Na2CdSiSe4 (I-42m)

This crystal was derived from Ag2CdSiSe4 (I-42m; itself a constructed crystal) by replacing Ag by Na.

The geometry is from PBEsol (VASP, 450 eV cutoff) under symmetry constraints. Values from the hybrid HSE06 (VASP), the machine-learned potential PET-MAD-S 1.6 and r2SCAN (VASP) follow a separate relaxation.

Computing times, on virtual CPUs of a shared Intel Xeon server
Method | k-points | One run
PBEsol (VASP) | 6×6×6 | 1.7 min on 1 CPU
r2SCAN (VASP) | 6×6×6 | 2.5 min on 2 CPUs
MS0 (VASP) | 6×6×6 | 2.4 min on 2 CPUs
PBE0 (VASP) | 3×3×3 | 2.2 min on 8 CPUs
HSE06 (VASP) | 3×3×3 | 1.9 min on 12 CPUs
PET-MAD-S 1.6 | n/a | under 1 s on 1 CPU
One run is the wall time to compute the 8-atom cell from scratch, at fixed geometry with those k-points, plus any analysis of its bands, orbitals and charges, which differs between methods. Semilocal runs correct the energies, forces and stresses of PBE0 (VASP) and HSE06 (VASP) for a coarse k-mesh, and a single run's time leaves them out.

The HSE06 k-mesh is coarse, which can put its gap about 0.1 eV off.

The crystal is tetragonal (I-42m). Its primitive cell in fractional coordinates:
a, b, c = 7.865, 7.865, 7.865 Å; α, β, γ = 137.26°, 137.26°, 62.03°
Si 0.5 0.5 0
Se 0.174 0.616 0
Se 0.384 0.384 0.558
Se 0.616 0.174 0
Se 0.826 0.826 0.442
Na 0.25 0.75 0.5
Na 0.75 0.25 0.5
Cd 0 0 0

Na has 4 Se at 2.83 Å; Cd has 4 Se at 2.67 Å; Si has 4 Se at 2.28 Å.

Property | PBEsol | HSE06 | PET-MAD-S 1.6 | r2SCAN
Band gap (eV) | 1.04 | 2.10 | n/a | 1.58
Formation energy (eV/atom) | −0.703 | −0.861 | −0.897 | −0.889
Volume per atom (Å³) | 27.68 | 28.14 | 27.97 | 27.93
Mean static permittivity | 8.0 | n/a | n/a | n/a
Bulk modulus (GPa) | n/a | n/a | 33 | n/a
Harmonic-mean electron mass (m_e) | 0.190 | 0.215 | n/a | 0.216
Harmonic-mean hole mass (m_e) | 1.03 | 1.07 | n/a | 1.12
Long-wavelength refractive index | 2.27 | n/a | n/a | n/a
Highest TO phonon at Γ (cm⁻¹) | 432 | n/a | 427 | n/a

In PBEsol the gap is indirect; the valence edge is mainly Se p. PBE0 typically makes a semiconductor's gap 0.5 eV too wide. The hybrid PBE0 in the program VASP disagrees on the band gap, giving 2.76 eV.

At 0 K, PBEsol finds almost no stiffness against one strain.